Relaxed point defects in BiInO3 (R3c)

Each is one defect in a periodic cell, named by the atoms that it adds and removes. Nearby atoms may have rearranged, and its site needn't be the most stable one. Unless it was free, the lattice is the bulk crystal's, which may come from another functional.

One O vacancy (Bi12In12O35, charge +2), loosely relaxed in r2SCAN+rVV10:
59
Lattice="5.8424 -6.7462 -4.8165 -2.9212 8.4328 -4.8165 5.8424 6.7462 4.8165" pbc="T T T"
O 3.528 0.132 -8.07
O 3.922 2.95 -7.871
In 2.991 1.52 -6.545
O 5.279 -1.542 -5.569
O 4.819 1.232 -5.586
O 4.455 5.268 -5.61
O 1.86 5.989 -5.61
Bi 2.912 -1.686 -4.79
Bi -0.008 3.365 -4.782
Bi 5.847 3.354 -4.835
In 8.747 5.038 -4.084
In 5.821 0.02 -4.031
In 2.985 5.181 -3.935
O 3.511 -3.172 -3.234
O 6.401 1.874 -3.173
O 4.176 3.595 -3.244
O 6.827 4.666 -3.209
O 1.324 8.668 -3.153
O 3.916 9.707 -3.236
O 7.107 -1.433 -3.126
O 3.969 -0.468 -3.112
O 0.592 1.848 -3.136
O 1.124 4.597 -3.124
O 3.554 7 -3.141
O 7.189 8.764 -3.108
Bi 5.912 -3.203 -2.553
Bi 8.736 1.669 -2.407
Bi 0.071 6.679 -2.4
Bi 5.855 6.817 -2.385
Bi 2.91 1.636 -2.34
In 2.915 -1.75 -1.61
In 8.767 -1.687 -1.59
In 0.014 3.345 -1.606
In 5.834 3.409 -1.647
In 2.913 8.462 -1.599
O 8.162 0.187 -0.776
O 10.343 1.932 -0.792
O 7.742 2.976 -0.79
O 5.233 5.285 -0.783
O 2.296 10.322 -0.806
O 4.542 11.933 -0.816
O 1.937 13.119 -0.791
O 2.375 0.103 -0.694
O 4.55 1.987 -0.7
O 1.871 2.86 -0.683
O 1.614 6.989 -0.746
O 7.431 7.105 -0.727
O 4.818 8.12 -0.712
Bi 0.019 0.019 -0.03
Bi 5.826 0.095 0.015
Bi 2.934 5.03 0.005
In 8.767 1.709 0.765
In 5.814 6.764 0.815
In 2.912 1.664 0.856
O 4.323 10.387 1.546
O 3.89 6.304 1.626
O 3.458 3.549 1.687
O 7.151 5.338 1.662
Bi 5.82 3.388 2.363

One O vacancy (Bi12In12O35, charge +1, atomic moments summing to 0.6 μB), loosely relaxed in r2SCAN+rVV10:
59
Lattice="5.8424 -6.7462 -4.8165 -2.9212 8.4328 -4.8165 5.8424 6.7462 4.8165" pbc="T T T"
Bi 2.944 1.694 -9.585
O 3.456 0.175 -7.955
O 3.968 2.937 -7.961
In 2.912 1.75 -6.38
O 5.28 -1.537 -5.582
O 4.839 1.226 -5.595
O 4.481 5.282 -5.594
O 1.872 6.083 -5.596
Bi 2.918 -1.676 -4.815
Bi -0.004 3.365 -4.788
Bi 5.864 3.355 -4.823
In 5.838 0.006 -4.035
In 2.971 5.139 -3.959
In 8.76 5.065 -4.042
O 3.508 -3.179 -3.214
O 0.577 1.843 -3.157
O 6.415 1.862 -3.176
O 4.211 3.609 -3.211
O 1.105 4.585 -3.156
O 6.848 4.643 -3.189
O 3.538 6.97 -3.156
O 1.323 8.673 -3.158
O 3.917 9.693 -3.232
O 7.099 -1.472 -3.137
O 3.966 -0.454 -3.139
O 7.16 8.757 -3.137
Bi 5.892 -3.271 -2.501
Bi 2.913 1.648 -2.381
Bi 8.759 1.681 -2.411
Bi -0.012 6.728 -2.397
Bi 5.886 6.794 -2.398
In 2.917 -1.729 -1.624
In 8.763 -1.688 -1.607
In 0.018 3.352 -1.616
In 5.838 3.395 -1.639
In 2.919 8.44 -1.61
O 8.163 0.186 -0.789
O 10.354 1.941 -0.786
O 7.746 2.97 -0.792
O 5.221 5.26 -0.783
O 1.61 6.984 -0.757
O 2.33 10.299 -0.774
O 4.529 12.002 -0.773
O 1.907 13.074 -0.772
O 2.379 0.123 -0.733
O 4.552 1.961 -0.736
O 1.897 2.891 -0.734
O 7.423 7.016 -0.749
O 4.829 8.081 -0.74
Bi 5.832 0.05 0.013
Bi 2.931 5.036 -0.013
In 2.939 1.673 0.806
In 8.757 1.711 0.761
In 5.818 6.745 0.798
O 7.153 5.321 1.647
O 3.893 6.304 1.622
O 4.306 10.393 1.578
O 3.479 3.549 1.664
Bi 5.823 3.382 2.403

One Bi vacancy (Bi11In12O36, charge -3), loosely relaxed in r2SCAN+rVV10:
59
Lattice="5.8424 -6.7462 -4.8165 -2.9212 8.4328 -4.8165 5.8424 6.7462 4.8165" pbc="T T T"
O 3.534 -0.127 -7.623
O 4.148 3.112 -7.621
Bi 3.001 5.01 -7.186
In 2.928 1.679 -6.607
O 5.362 -1.569 -5.569
O 4.798 1.207 -5.548
O 2.407 3.545 -5.522
O 4.519 5.427 -5.543
O 1.851 6.304 -5.546
Bi 2.946 -1.68 -4.863
Bi 5.778 3.383 -4.841
In 8.767 5.113 -4.092
In 5.868 -0.004 -4.027
In 2.887 5.091 -4.009
O 3.494 -3.19 -3.236
O 7.196 -1.414 -3.158
O 3.97 -0.463 -3.2
O 0.618 1.847 -3.216
O 6.331 1.883 -3.193
O 4.243 3.717 -3.166
O 0.982 4.601 -3.197
O 6.87 4.61 -3.239
O 3.474 6.941 -3.165
O 1.323 8.721 -3.222
O 3.956 9.655 -3.222
O 6.893 8.827 -2.751
Bi 2.949 1.649 -2.424
Bi 8.785 1.718 -2.428
Bi -0.105 6.694 -2.388
Bi 5.868 6.854 -2.37
In 0.005 3.3 -1.662
In 5.847 3.417 -1.658
In 2.888 8.437 -1.65
In 2.896 -1.699 -1.645
In 8.83 -1.643 -1.606
O 2.45 0.2 -0.858
O 10.29 1.98 -0.863
O 1.933 12.986 -0.856
O 8.181 0.191 -0.782
O 4.543 1.992 -0.766
O 1.914 2.935 -0.811
O 7.727 2.96 -0.794
O 2.316 10.28 -0.811
O 4.544 12.002 -0.817
O 5.266 5.23 -0.725
O 1.614 7.022 -0.73
O 7.433 7.027 -0.725
O 4.76 7.963 -0.728
Bi 5.887 10.079 -0.076
Bi 5.813 0.028 -0.007
Bi 2.931 5.062 -0.002
In 2.832 1.64 0.739
In 8.839 1.657 0.743
In 5.858 6.727 0.823
O 3.48 3.548 1.6
O 7.189 5.288 1.596
O 3.946 6.317 1.621
O 4.244 10.332 1.554
Bi 5.809 3.367 2.369

One In vacancy (Bi12In11O36, charge -3), loosely relaxed in r2SCAN+rVV10:
59
Lattice="5.8424 -6.7462 -4.8165 -2.9212 8.4328 -4.8165 5.8424 6.7462 4.8165" pbc="T T T"
Bi 2.91 1.678 -9.237
O 3.43 -0.006 -7.917
O 4.114 2.956 -7.919
Bi 2.904 4.824 -7.147
O 5.275 -1.496 -5.599
O 4.506 5.318 -5.591
O 1.886 6.39 -5.558
O 4.923 1.239 -5.457
O 2.307 3.649 -5.454
Bi 0.131 3.347 -4.865
Bi 5.722 3.297 -4.852
Bi 2.906 -1.563 -4.842
In 8.744 4.965 -4.081
In 5.892 -0.022 -4.008
In 2.89 5.123 -3.992
O 3.484 -3.187 -3.158
O 7.174 -1.46 -3.184
O 3.954 -0.43 -3.177
O 0.567 1.854 -3.177
O 6.416 1.866 -3.156
O 4.208 3.643 -3.176
O 0.966 4.645 -3.185
O 6.857 4.607 -3.188
O 3.552 6.964 -3.23
O 1.346 8.707 -3.227
O 3.926 9.717 -3.197
O 7.066 8.839 -3.077
Bi 2.895 1.671 -2.485
Bi 8.778 1.701 -2.413
Bi -0.224 6.868 -2.334
Bi 6.088 6.857 -2.329
In -0.019 3.388 -1.653
In 5.832 3.408 -1.66
In 2.945 8.407 -1.67
In 2.921 -1.692 -1.626
In 8.757 -1.706 -1.637
O 2.344 0.187 -0.82
O 8.203 0.166 -0.784
O 4.517 1.953 -0.834
O 10.358 1.965 -0.777
O 1.903 2.95 -0.84
O 7.73 2.958 -0.796
O 4.835 7.983 -0.784
O 2.315 10.255 -0.823
O 4.529 12.023 -0.793
O 1.889 13.03 -0.785
O 5.22 5.198 -0.736
O 1.683 6.991 -0.75
O 7.406 6.927 -0.635
Bi 5.829 -0.024 -0.038
Bi 2.918 5.079 -0.035
In 2.96 1.706 0.701
In 8.726 1.745 0.751
In 5.82 6.722 0.804
O 3.513 3.545 1.616
O 3.929 6.304 1.628
O 4.217 10.325 1.638
O 7.166 5.308 1.659
Bi 5.84 3.373 2.396

One interstitial O atom (Bi12In12O37, charge -2), loosely relaxed in r2SCAN+rVV10:
61
Lattice="5.8424 -6.7462 -4.8165 -2.9212 8.4328 -4.8165 5.8424 6.7462 4.8165" pbc="T T T"
O 3.484 0.074 -7.79
O 4.039 2.986 -7.769
In 2.887 1.656 -6.363
O 5.268 -1.545 -5.618
O 2.326 3.586 -5.59
O 4.751 1.234 -5.453
O 4.578 5.341 -5.465
O 1.821 6.463 -5.403
Bi 0.034 3.457 -4.868
Bi 5.757 -6.572 -4.791
Bi 5.769 3.397 -4.771
Bi 2.875 -1.669 -4.693
Bi 2.904 8.428 -4.748
O 4.983 -4.368 -4.586
In 2.886 5.12 -4.058
In 5.833 -0.035 -4.008
In 8.743 5.067 -3.971
O 0.977 2.074 -3.474
O 7.129 -1.516 -3.231
O 0.96 4.713 -3.172
O 1.365 8.728 -3.179
O 3.971 -0.507 -3.105
O 6.308 1.831 -3.103
O 4.195 3.7 -3.097
O 6.858 4.583 -3.131
O 3.495 6.931 -3.079
O 3.969 9.699 -3.097
O 7.063 8.673 -2.989
O 3.307 -3.186 -2.939
Bi 5.73 -3.48 -2.568
Bi 8.777 1.553 -2.523
Bi 3.007 1.744 -2.415
Bi -0.086 6.695 -2.37
Bi 2.927 11.876 -2.352
Bi 5.826 6.722 -2.275
In 8.724 -1.72 -1.66
In -0.025 3.231 -1.638
In 5.914 3.353 -1.553
In 2.903 8.465 -1.576
In 2.881 -1.618 -1.492
O 8.382 0.208 -0.767
O 1.929 2.891 -0.823
O 7.878 2.907 -0.767
O 1.876 13.101 -0.771
O 2.25 0.235 -0.712
O 4.585 1.938 -0.683
O 7.43 6.947 -0.674
O 1.589 7.049 -0.7
O 4.8 8.009 -0.661
O 2.308 10.33 -0.737
O 4.443 12.166 -0.656
O 5.302 5.182 -0.649
Bi 2.91 5.046 -0.085
In 2.919 1.692 0.81
In 8.775 1.711 0.853
In 5.801 6.904 0.996
O 3.776 6.23 1.485
O 3.509 3.551 1.607
O 4.25 10.305 1.64
O 7.118 5.418 1.745
O 5.06 7.878 2.877

One interstitial O atom (Bi12In12O37, charge -1, atomic moments summing to 0.9 μB), loosely relaxed in r2SCAN+rVV10:
61
Lattice="5.8424 -6.7462 -4.8165 -2.9212 8.4328 -4.8165 5.8424 6.7462 4.8165" pbc="T T T"
O 3.481 0.164 -7.898
O 4.009 2.959 -7.822
In 2.891 1.657 -6.353
O 5.266 -1.535 -5.61
O 2.327 3.578 -5.591
O 4.76 1.232 -5.464
O 4.596 5.336 -5.455
O 1.826 6.444 -5.423
Bi 0.027 3.466 -4.859
Bi 5.784 3.397 -4.774
Bi 2.907 8.413 -4.75
Bi 5.768 -6.576 -4.747
Bi 2.881 -1.668 -4.694
O 4.982 -4.375 -4.588
In 2.9 5.108 -4.055
In 5.826 -0.033 -4
In 8.748 5.078 -3.972
O 0.931 2.055 -3.445
O 7.119 -1.512 -3.217
O 0.984 4.7 -3.159
O 1.351 8.715 -3.18
O 3.957 -0.483 -3.09
O 6.367 1.826 -3.102
O 4.195 3.665 -3.095
O 6.859 4.596 -3.129
O 3.489 6.925 -3.075
O 7.098 8.656 -3.054
O 3.961 9.712 -3.096
O 3.33 -3.186 -2.938
Bi 5.712 -3.452 -2.557
Bi 8.761 1.564 -2.51
Bi 2.99 1.751 -2.418
Bi -0.035 6.702 -2.362
Bi 2.936 11.872 -2.359
Bi 5.808 6.7 -2.279
In 8.73 -1.71 -1.653
In -0.019 3.246 -1.614
In 5.905 3.343 -1.552
In 2.909 8.475 -1.573
In 2.871 -1.622 -1.493
O 8.368 0.221 -0.769
O 1.933 2.886 -0.812
O 7.867 2.921 -0.758
O 1.911 13.175 -0.755
O 2.166 0.215 -0.699
O 4.571 1.912 -0.697
O 5.287 5.181 -0.66
O 7.433 6.943 -0.693
O 1.583 7.055 -0.712
O 4.803 8.016 -0.66
O 2.294 10.348 -0.737
O 4.447 12.146 -0.662
Bi 2.895 5.045 -0.077
In 2.921 1.698 0.812
In 8.766 1.718 0.852
In 5.797 6.872 0.981
O 3.763 6.247 1.485
O 3.512 3.555 1.624
O 7.123 5.396 1.728
O 4.257 10.318 1.661
O 5.118 7.813 2.92

One interstitial Bi atom (Bi13In12O36, charge +5), loosely relaxed in r2SCAN+rVV10:
61
Lattice="5.8424 -6.7462 -4.8165 -2.9212 8.4328 -4.8165 5.8424 6.7462 4.8165" pbc="T T T"
O 3.857 0.129 -8.091
O 3.829 3.009 -8.094
In 2.915 1.715 -6.483
Bi 3.23 5.07 -6.382
O 5.219 -1.639 -5.755
O 4.79 1.172 -5.619
O 1.872 6.323 -5.346
O 2.6 3.444 -5.164
O 4.784 5.6 -5.038
Bi 2.943 8.387 -4.773
Bi 5.902 3.461 -4.649
Bi 5.714 -3.35 -4.3
In 5.829 0.036 -3.955
O 0.796 1.907 -3.538
In 2.874 5.071 -3.485
O 3.653 -3.316 -3.199
O 3.953 -0.496 -3.2
O 0.815 5.069 -3.235
O 7.162 8.634 -3.169
O 7.153 -1.4 -3.149
O 6.386 1.859 -3.067
O 7.031 4.57 -3.107
O 1.06 8.43 -3.139
O 3.862 9.694 -3.121
O 3.464 6.995 -3.026
O 4.257 3.662 -2.908
Bi 5.857 6.673 -2.484
Bi 2.986 1.611 -2.438
Bi 8.616 1.697 -2.409
In -0.006 3.344 -2.263
Bi -0.033 6.789 -2.291
In 2.976 -1.758 -1.669
In 8.87 -1.623 -1.587
In 2.849 8.442 -1.556
In 5.815 3.35 -1.452
O 4.523 11.943 -0.987
O 10.495 2.043 -0.876
O 1.715 2.949 -0.924
O 7.48 6.963 -0.887
O 2.177 10.313 -0.867
O 2.299 0.122 -0.815
O 8.176 0.215 -0.773
O 4.827 8.022 -0.83
O 2.002 13.08 -0.771
O 7.737 2.928 -0.692
O 5.283 5.259 -0.715
O 1.517 6.968 -0.746
O 4.495 1.868 -0.631
Bi 5.792 9.974 -0.485
Bi 8.596 5.129 -0.07
Bi 2.98 5.068 0.079
In 5.845 6.776 0.746
In 3.015 11.771 0.664
In 2.882 1.625 0.776
In 8.706 1.625 0.813
O 4.284 10.17 1.156
O 7.177 5.329 1.607
O 3.946 6.35 1.643
O 3.333 3.513 1.688
Bi 5.814 3.368 2.304
Bi 5.916 6.683 4.694

One interstitial Bi atom (Bi13In12O36, charge +3), loosely relaxed in r2SCAN+rVV10:
61
Lattice="5.8424 -6.7462 -4.8165 -2.9212 8.4328 -4.8165 5.8424 6.7462 4.8165" pbc="T T T"
O 3.574 0.156 -8.103
O 3.901 2.966 -8.051
In 2.96 1.675 -6.487
Bi 3.104 5.116 -6.35
O 5.309 -1.7 -5.688
O 4.829 1.17 -5.634
O 1.76 6.361 -5.269
O 2.628 3.398 -5.201
O 4.719 5.586 -5.052
Bi 5.859 3.414 -4.695
Bi 2.873 8.438 -4.705
Bi 5.794 -3.362 -4.273
In 5.821 0.024 -4.066
O 0.759 1.834 -3.469
O 0.888 4.688 -3.377
In 2.893 5.014 -3.431
O 3.634 -3.252 -3.213
O 7.13 -1.389 -3.151
O 3.949 -0.475 -3.213
O 6.389 1.842 -3.109
O 6.956 4.557 -3.124
O 1.292 8.707 -3.128
O 7.169 8.707 -3.146
O 3.937 9.692 -3.106
O 3.441 6.949 -2.981
O 4.267 3.584 -2.947
Bi 5.863 6.741 -2.489
Bi 0.042 6.811 -2.46
Bi 2.954 1.588 -2.423
Bi 8.61 1.678 -2.421
In -0.065 3.281 -2.214
In 2.933 -1.742 -1.697
In 8.821 -1.631 -1.605
In 5.822 3.37 -1.494
In 2.907 8.47 -1.516
O 4.503 11.975 -0.951
O 1.728 2.896 -0.88
O 7.478 6.948 -0.875
O 2.329 0.093 -0.769
O 8.249 0.226 -0.781
O 10.442 2.1 -0.835
O 5.242 5.278 -0.768
O 4.882 8.042 -0.831
O 2.195 10.337 -0.836
O 1.958 13.071 -0.812
O 4.509 1.894 -0.669
O 7.721 2.938 -0.708
O 1.613 7.003 -0.699
Bi 5.881 10.074 -0.379
Bi 8.662 5.107 -0.092
Bi 2.976 15.082 -0.06
Bi 2.949 5.128 0.046
In 5.847 6.753 0.722
In 2.957 11.775 0.693
In 2.902 1.676 0.778
In 8.733 1.662 0.796
O 4.245 10.175 1.179
O 7.18 5.296 1.556
O 3.929 6.353 1.599
O 3.342 3.555 1.689
Bi 5.792 3.346 2.317

One interstitial Bi atom (Bi13In12O36, charge +2, atomic moments summing to 0.8 μB), loosely relaxed in r2SCAN+rVV10:
61
Lattice="5.8424 -6.7462 -4.8165 -2.9212 8.4328 -4.8165 5.8424 6.7462 4.8165" pbc="T T T"
O 3.622 0.231 -8.235
O 3.885 2.953 -8.238
In 2.985 1.573 -6.642
O 4.885 1.175 -5.796
O 5.438 -1.78 -5.294
Bi 2.758 5.067 -5.345
O 2.321 2.881 -5.183
O 1.291 6.787 -5.138
O 4.914 5.493 -5.007
Bi 5.979 3.436 -4.863
In 5.811 0.087 -4.193
Bi 5.768 -3.334 -3.596
O 3.891 -0.419 -3.341
O 0.502 1.768 -3.301
O 1.163 4.671 -3.255
O 3.574 -3.195 -3.222
O 6.604 1.834 -3.241
O 4.351 3.422 -3.193
O 6.988 4.589 -3.184
O 7.142 8.684 -3.202
O 1.265 8.802 -3.213
O 3.921 9.705 -3.167
O 3.451 6.9 -3.068
O 7.052 -1.24 -2.94
Bi 2.816 1.643 -2.837
Bi 5.907 6.693 -2.688
Bi 0.168 6.885 -2.736
Bi 8.772 1.718 -2.415
In 3.107 4.927 -2.44
In 0.078 3.424 -1.872
In 2.771 -1.609 -1.809
In 5.871 3.291 -1.66
In 2.955 8.421 -1.627
In 8.775 -1.652 -1.479
O 2.145 3.15 -1.155
O 4.968 5.183 -1.067
O 2.114 0.307 -1.033
O 7.428 6.797 -0.988
O 4.455 12.026 -1.041
O 1.633 6.942 -0.893
O 8.349 0.283 -0.79
O 4.62 1.821 -0.767
O 7.762 2.942 -0.789
O 4.888 8.009 -0.822
O 2.369 10.262 -0.796
O 1.92 12.986 -0.815
O 10.547 2.174 -0.611
Bi 8.78 5.051 -0.221
Bi 5.825 9.936 -0.173
Bi 5.755 0.053 -0.03
Bi 2.773 5.141 0.378
In 2.874 1.723 0.514
In 5.821 6.634 0.569
In 3.025 11.829 0.675
In 8.729 1.684 0.796
O 7.147 5.191 1.343
O 4.33 10.413 1.518
O 3.16 3.464 1.747
O 4.048 6.275 1.721
Bi 5.773 3.307 2.326
Bi 5.793 6.769 4.604

One interstitial In atom (Bi12In13O36, charge +3), loosely relaxed in r2SCAN+rVV10:
61
Lattice="5.8424 -6.7462 -4.8165 -2.9212 8.4328 -4.8165 5.8424 6.7462 4.8165" pbc="T T T"
O 3.582 0.212 -8.116
O 3.793 3.131 -8.118
In 2.951 1.673 -6.513
Bi 3.034 5.088 -6.414
O 4.832 1.18 -5.658
O 5.277 -1.727 -5.587
O 1.756 6.338 -5.282
O 2.613 3.389 -5.232
O 4.663 5.546 -5.132
Bi 5.877 3.396 -4.701
Bi 2.882 8.441 -4.71
In 5.806 -3.374 -4.277
In 5.818 -0.017 -4.082
In 2.937 5.026 -3.498
O 0.703 1.823 -3.386
O 3.777 -3.207 -3.267
O 7.027 -1.611 -3.28
O 0.94 4.654 -3.314
O 3.922 -0.397 -3.191
O 7.158 8.686 -3.175
O 6.418 1.803 -3.119
O 6.969 4.555 -3.13
O 1.263 8.7 -3.122
O 3.958 9.687 -3.135
O 4.298 3.586 -2.973
O 3.444 6.962 -3.005
Bi 5.867 6.747 -2.456
Bi 0.063 6.815 -2.464
Bi 2.964 1.592 -2.415
Bi 8.635 1.683 -2.429
In -0.053 3.309 -2.11
In 2.932 -1.716 -1.686
In 8.806 -1.663 -1.627
In 5.844 3.364 -1.505
In 2.918 8.459 -1.521
O 7.472 6.973 -0.858
O 4.534 11.98 -0.94
O 2.321 0.132 -0.763
O 8.213 0.204 -0.821
O 10.464 2.072 -0.769
O 5.264 5.262 -0.756
O 4.875 8.035 -0.803
O 2.237 10.325 -0.823
O 1.95 13.073 -0.816
O 4.501 1.919 -0.671
O 1.689 2.967 -0.744
O 7.747 2.95 -0.702
O 1.608 6.979 -0.715
Bi 5.88 10.064 -0.288
Bi 8.693 5.109 -0.096
Bi 2.942 5.068 -0.002
In 5.832 6.734 0.742
In 2.967 11.804 0.693
In 2.878 1.69 0.787
In 8.77 1.685 0.781
O 4.263 10.237 1.267
O 7.191 5.285 1.575
O 3.869 6.344 1.591
O 3.399 3.556 1.68
Bi 5.811 3.339 2.327
Bi 5.846 6.687 4.716

One interstitial In atom (Bi12In13O36, charge +1), loosely relaxed in r2SCAN+rVV10:
61
Lattice="5.8424 -6.7462 -4.8165 -2.9212 8.4328 -4.8165 5.8424 6.7462 4.8165" pbc="T T T"
O 3.94 2.778 -8.055
O 3.424 0.119 -8.018
In 2.323 4.12 -7.792
In 2.957 1.551 -6.384
O 5.157 -1.458 -5.72
O 4.906 1.375 -5.703
O 2.313 3.458 -5.577
O 4.561 5.565 -5.501
O 1.451 6.461 -5.013
Bi 5.815 3.457 -4.931
Bi 2.765 8.507 -4.644
In 5.812 0.087 -4.331
In 2.887 5.001 -4.058
In 8.748 4.958 -3.963
O 7.414 -1.085 -3.423
O 6.458 1.869 -3.336
O 4.032 -0.62 -3.219
O 4.206 3.571 -3.213
O 6.803 4.605 -3.201
O 3.229 -3.367 -3.092
O 0.607 1.83 -3.129
O 0.999 4.553 -3.13
O 3.528 6.827 -3.082
O 1.248 8.802 -3.066
O 7.185 8.843 -3.113
O 3.962 9.621 -3.031
Bi 0.072 6.689 -2.652
Bi 8.616 1.58 -2.592
Bi 2.868 1.671 -2.428
Bi 5.806 6.69 -2.436
Bi 2.963 11.703 -2.364
Bi 5.939 -1.887 -2.037
In 8.968 -1.683 -1.691
In 5.814 3.316 -1.713
In 2.784 -1.742 -1.584
In -0.036 3.375 -1.602
In 2.946 8.364 -1.541
O 1.594 6.883 -0.983
O 8.297 0.15 -0.888
O 7.708 2.813 -0.898
O 2.258 0.171 -0.781
O 4.51 1.908 -0.777
O 1.944 2.957 -0.834
O 5.365 5.197 -0.831
O 7.525 6.891 -0.713
O 4.865 7.931 -0.735
O 2.314 10.189 -0.693
O 4.462 11.974 -0.701
O 1.94 12.921 -0.747
O 10.567 2.091 -0.353
Bi 3.05 5.041 -0.135
Bi 8.748 4.943 0.01
Bi 5.853 10.052 0.008
Bi 2.923 15.059 -0.044
In 8.599 1.567 0.646
In 2.848 1.733 0.767
In 5.923 6.721 0.782
O 3.469 3.571 1.581
O 4.067 6.278 1.594
O 7.144 5.263 1.683
O 4.202 10.243 1.681

One interstitial In atom (Bi12In13O36, charge +2, atomic moments summing to 0.9 μB), loosely relaxed in r2SCAN+rVV10:
61
Lattice="5.8424 -6.7462 -4.8165 -2.9212 8.4328 -4.8165 5.8424 6.7462 4.8165" pbc="T T T"
O 3.585 0.141 -8.092
O 3.936 2.869 -8.021
Bi 3.538 4.967 -6.601
In 2.921 1.625 -6.49
O 5.326 -1.714 -5.59
O 4.795 1.136 -5.595
O 2.034 6.206 -5.527
O 2.581 3.417 -5.368
O 4.894 5.683 -4.949
Bi 5.871 3.423 -4.681
Bi 2.859 8.395 -4.728
In 5.483 -3.387 -4.275
In 5.806 -0.006 -4.015
In 2.888 5.047 -3.72
O 0.749 1.849 -3.421
O 0.896 4.687 -3.389
O 3.511 -3.232 -3.308
O 3.911 -0.437 -3.194
O 7.157 8.661 -3.218
O 7.172 -1.331 -3.085
O 6.338 1.851 -3.088
O 6.971 4.553 -3.115
O 1.255 8.694 -3.105
O 3.905 9.672 -3.137
O 4.219 3.62 -3.01
O 3.371 6.951 -3.016
Bi 5.79 6.721 -2.497
Bi 2.956 1.584 -2.385
Bi 8.599 1.724 -2.432
Bi 0.035 6.833 -2.399
In -0.002 3.316 -2.118
In 3.056 -1.793 -1.689
In 8.91 -1.552 -1.552
In 5.773 3.394 -1.511
In 2.899 8.472 -1.525
O 10.384 2.062 -0.857
O 7.42 6.955 -0.873
O 4.561 11.98 -0.945
O 8.156 0.261 -0.792
O 5.198 5.28 -0.766
O 4.852 8.051 -0.824
O 2.232 10.348 -0.818
O 2.046 13.104 -0.816
O 2.42 0.039 -0.741
O 4.472 1.95 -0.655
O 1.617 2.869 -0.703
O 7.678 2.972 -0.717
O 1.602 7.024 -0.655
Bi 5.922 10.082 -0.324
Bi 0.121 -0.07 -0.064
Bi 8.597 5.108 -0.098
Bi 2.85 5.099 0.084
In 5.814 6.77 0.716
In 2.986 11.774 0.702
In 8.698 1.627 0.777
In 2.898 1.696 0.801
O 4.274 10.207 1.278
O 7.16 5.323 1.574
O 3.923 6.376 1.618
O 3.343 3.56 1.761
Bi 5.836 3.368 2.327

O in place of one Bi atom (Bi11In12O37, charge -1), loosely relaxed in r2SCAN+rVV10:
60
Lattice="5.8424 -6.7462 -4.8165 -2.9212 8.4328 -4.8165 5.8424 6.7462 4.8165" pbc="T T T"
O 3.742 2.823 -8.31
O 3.492 -0.18 -7.5
In 2.837 1.641 -6.56
O 4.814 1.348 -5.665
O 5.336 -1.556 -5.596
O 2.458 3.551 -5.591
O 1.873 6.299 -5.614
O 4.551 5.41 -5.503
O 5.008 -4.741 -4.979
Bi 2.929 -1.612 -4.905
Bi 5.833 3.516 -4.828
O 5.904 -5.89 -4.716
In 5.843 0.029 -4.102
In 2.922 5.073 -4.018
In 8.803 5.078 -4.019
O 3.958 -0.428 -3.284
O 3.551 -3.171 -3.182
O 6.47 1.84 -3.152
O 4.313 3.701 -3.166
O 1.018 4.603 -3.228
O 6.918 4.559 -3.158
O 3.462 6.94 -3.155
O 1.299 8.738 -3.231
O 3.916 9.675 -3.207
O 7.133 -1.326 -3.082
O 0.622 1.81 -3.139
O 6.762 8.81 -2.604
Bi 2.978 1.659 -2.492
Bi 8.6 1.66 -2.529
Bi 5.799 -3.251 -2.389
Bi -0.108 6.707 -2.421
Bi 2.859 11.787 -2.359
Bi 5.784 6.819 -2.314
In 2.865 -1.7 -1.656
In 0.082 3.342 -1.674
In 8.82 -1.64 -1.553
In 5.89 3.431 -1.604
In 2.864 8.416 -1.642
O 2.58 0.209 -0.906
O 2.012 2.962 -0.868
O 8.314 0.262 -0.758
O 4.631 1.975 -0.78
O 7.878 2.914 -0.819
O 1.571 7.005 -0.76
O 4.549 11.986 -0.765
O 1.884 12.915 -0.756
O 5.233 5.189 -0.655
O 4.72 7.925 -0.674
O 2.381 10.238 -0.731
O 7.401 7 -0.641
Bi 5.88 10.026 -0.05
Bi 5.812 0.059 0.005
Bi 2.923 5.049 0.048
In 2.898 1.659 0.644
In 8.804 1.67 0.837
In 5.837 6.691 0.89
O 7.178 5.236 1.624
O 3.356 3.482 1.653
O 3.936 6.254 1.682
O 4.264 10.263 1.683

O in place of one Bi atom (Bi11In12O37, charge -3), loosely relaxed in r2SCAN+rVV10:
60
Lattice="5.8424 -6.7462 -4.8165 -2.9212 8.4328 -4.8165 5.8424 6.7462 4.8165" pbc="T T T"
O 1.882 2.496 -8.002
O 3.599 -0.181 -7.595
O 4.455 3.093 -7.36
Bi 2.98 4.82 -7.196
In 3.096 1.593 -6.509
O 5.386 -1.616 -5.552
O 4.551 5.37 -5.566
O 1.852 6.154 -5.589
O 4.893 1.127 -5.49
O 2.455 3.452 -5.481
Bi 2.986 -1.64 -4.897
Bi 0.07 3.32 -4.905
Bi 5.78 3.369 -4.949
In 8.765 5.127 -4.128
In 5.926 -0.039 -3.999
In 2.926 5.061 -4.025
O 3.844 9.693 -3.382
O 3.476 -3.155 -3.328
O 6.846 4.662 -3.301
O 1.358 8.603 -3.266
O 7.23 -1.499 -3.209
O 4.008 -0.445 -3.177
O 0.607 1.832 -3.21
O 6.415 1.851 -3.195
O 4.259 3.642 -3.208
O 3.569 6.907 -3.194
O 1.068 4.579 -3.107
Bi 8.813 1.742 -2.566
O 6.397 9.154 -2.488
Bi 2.949 1.603 -2.399
Bi -0.013 6.597 -2.391
Bi 5.866 6.791 -2.426
In 2.928 -1.729 -1.684
In 0.01 3.258 -1.653
In 5.858 3.408 -1.748
In 2.908 8.424 -1.716
In 8.819 -1.652 -1.638
O 8.143 0.205 -0.854
O 10.247 1.967 -0.941
O 7.76 3.059 -0.926
O 5.308 5.296 -0.875
O 2.322 10.277 -0.886
O 1.926 13.004 -0.871
O 2.514 0.148 -0.823
O 4.586 1.979 -0.793
O 7.427 7.11 -0.779
O 4.765 8.017 -0.757
O 4.554 12.009 -0.835
O 1.888 2.852 -0.734
O 1.683 6.974 -0.736
Bi 5.798 -0.004 -0.092
Bi 2.909 5.013 -0.033
In 8.716 1.766 0.574
In 2.915 1.6 0.753
In 5.852 6.743 0.764
O 4.237 10.358 1.541
O 3.561 3.527 1.574
O 7.208 5.352 1.556
O 3.952 6.282 1.559
Bi 5.811 3.404 2.345
